Relaxed crystal structures

BiGeSbO6 (P312), relaxed in r2SCAN:
{"group": "P312", "cell": {"a": 5.138, "c": 5.016}, "sites": [["Bi", "1a", 0, 0, 0], ["Ge", "1d", "1/3", "2/3", 0.5], ["Sb", "1f", "2/3", "1/3", 0.5], ["O", "6l", 0.366, 0.9882, 0.2868]]}

SrBiSbO6 (P312), relaxed in r2SCAN:
{"group": "P312", "cell": {"a": 5.434, "c": 5.374}, "sites": [["Sr", "1a", 0, 0, 0], ["Bi", "1d", "1/3", "2/3", 0.5], ["Sb", "1f", "2/3", "1/3", 0.5], ["O", "6l", 0.3813, 0.0149, 0.2891]]}

BiMgSbO6 (P42nm), relaxed in r2SCAN:
{"group": "P4_2nm", "cell": {"a": 4.757, "c": 9.51}, "sites": [["Mg", "2a", 0, 0, 0], ["Bi", "2a", 0, 0, 0.3321], ["Sb", "2a", 0, 0, 0.6669], ["O", "4c", 0.3069, 0.3069, 0.0076], ["O", "4c", 0.3119, 0.3119, 0.3275], ["O", "4c", 0.2969, 0.2969, 0.6649]]}

KBiO3 (R-3), relaxed in r2SCAN:
{"group": "R-3", "cell": {"a": 5.693, "c": 18.274}, "sites": [["K", "6c", 0, 0, 0.3597], ["Bi", "6c", 0, 0, 0.162], ["O", "18f", 0.3248, 0.0605, 0.2331]]}

NaBiO3 (R-3), relaxed in r2SCAN:
{"group": "R-3", "cell": {"a": 5.587, "c": 15.899}, "sites": [["Na", "6c", 0, 0, 0.3612], ["Bi", "6c", 0, 0, 0.1567], ["O", "18f", 0.3165, 0.0368, 0.2413]]}

K4Bi3SbO12 (R-3), relaxed in r2SCAN:
{"group": "R-3", "cell": {"a": 11.242, "c": 18.276}, "sites": [["K", "6c", 0, 0, 0.3597], ["K", "18f", 0.4986, 0.0039, 0.3595], ["Sb", "6c", 0, 0, 0.1636], ["Bi", "18f", 0.5006, 0.0045, 0.1622], ["O", "18f", 0.847, 0.9792, 0.2302], ["O", "18f", 0.3354, 0.9695, 0.234], ["O", "18f", 0.8277, 0.4636, 0.2303], ["O", "18f", 0.3387, 0.4654, 0.2337]]}

Na4Bi3TaO12 (R-3), relaxed in r2SCAN:
{"group": "R-3", "cell": {"a": 11.077, "c": 15.79}, "sites": [["Na", "6c", 0, 0, 0.3574], ["Na", "18f", 0.495, -0.0002, 0.3619], ["Ta", "6c", 0, 0, 0.1511], ["Bi", "18f", 0.5002, 0.0024, 0.1558], ["O", "18f", 0.8496, 0.9814, 0.2379], ["O", "18f", 0.3414, 0.985, 0.2411], ["O", "18f", 0.8323, 0.4706, 0.2407], ["O", "18f", 0.3442, 0.4806, 0.242]]}

K4Bi3SbO12 (R3), relaxed in r2SCAN:
{"group": "R3", "cell": {"a": 14.049, "c": 17.202}, "sites": [["K", "3a", 0, 0, 0.25], ["K", "3a", 0, 0, 0.8619], ["K", "3a", 0, 0, 0.6705], ["K", "9b", 0.3398, 0.1714, 0.9276], ["K", "9b", 0.7907, 0.9006, 0.0657], ["K", "9b", 0.205, 0.1037, 0.4603], ["Sb", "9b", 0.9392, 0.7206, 0.2327], ["Bi", "9b", 0.7282, 0.6156, 0.1271], ["Bi", "9b", 0.2732, 0.3856, 0.4007], ["Bi", "9b", 0.059, 0.2777, 0.2939], ["O", "9b", 0.2376, 0.1217, 0.1376], ["O", "9b", 0.7535, 0.881, 0.894], ["O", "9b", 0.2387, 0.1166, 0.6353], ["O", "9b", 0.7612, 0.8782, 0.3972], ["O", "9b", 0.7883, 0.9245, 0.2231], ["O", "9b", 0.2053, 0.078, 0.8064], ["O", "9b", 0.9873, 0.3024, 0.0299], ["O", "9b", 0.0223, 0.695, 0.9931], ["O", "9b", 0.7927, 0.9205, 0.7216], ["O", "9b", 0.2103, 0.0847, 0.3027], ["O", "9b", 0.979, 0.3003, 0.5276], ["O", "9b", 0.0084, 0.6869, 0.4968]]}

K4Bi3SbO12 (P-1), relaxed in r2SCAN:
{"group": "P-1", "cell": {"a": 8.895, "b": 8.911, "c": 8.909, "alpha": 78.26, "beta": 78.2, "gamma": 78.24}, "sites": [["K", "2i", 0.3568, 0.1086, 0.1116], ["K", "2i", 0.8613, 0.6116, 0.1066], ["K", "2i", 0.358, 0.6093, 0.6139], ["K", "2i", 0.8621, 0.1101, 0.6065], ["Sb", "2i", 0.158, 0.9155, 0.9175], ["Bi", "2i", 0.6649, 0.4068, 0.915], ["Bi", "2i", 0.1636, 0.411, 0.4127], ["Bi", "2i", 0.6645, 0.9169, 0.4053], ["O", "2i", 0.0643, 0.1128, 0.0056], ["O", "2i", 0.5715, 0.614, 0.0154], ["O", "2i", 0.0713, 0.6145, 0.5144], ["O", "2i", 0.57, 0.1152, 0.5151], ["O", "2i", 0.2506, 0.8278, 0.113], ["O", "2i", 0.7694, 0.3055, 0.1155], ["O", "2i", 0.2642, 0.3183, 0.6182], ["O", "2i", 0.7665, 0.8243, 0.6101], ["O", "2i", 0.3578, 0.0036, 0.8303], ["O", "2i", 0.8648, 0.5145, 0.8217], ["O", "2i", 0.365, 0.5162, 0.3189], ["O", "2i", 0.8703, 0.0154, 0.3043]]}
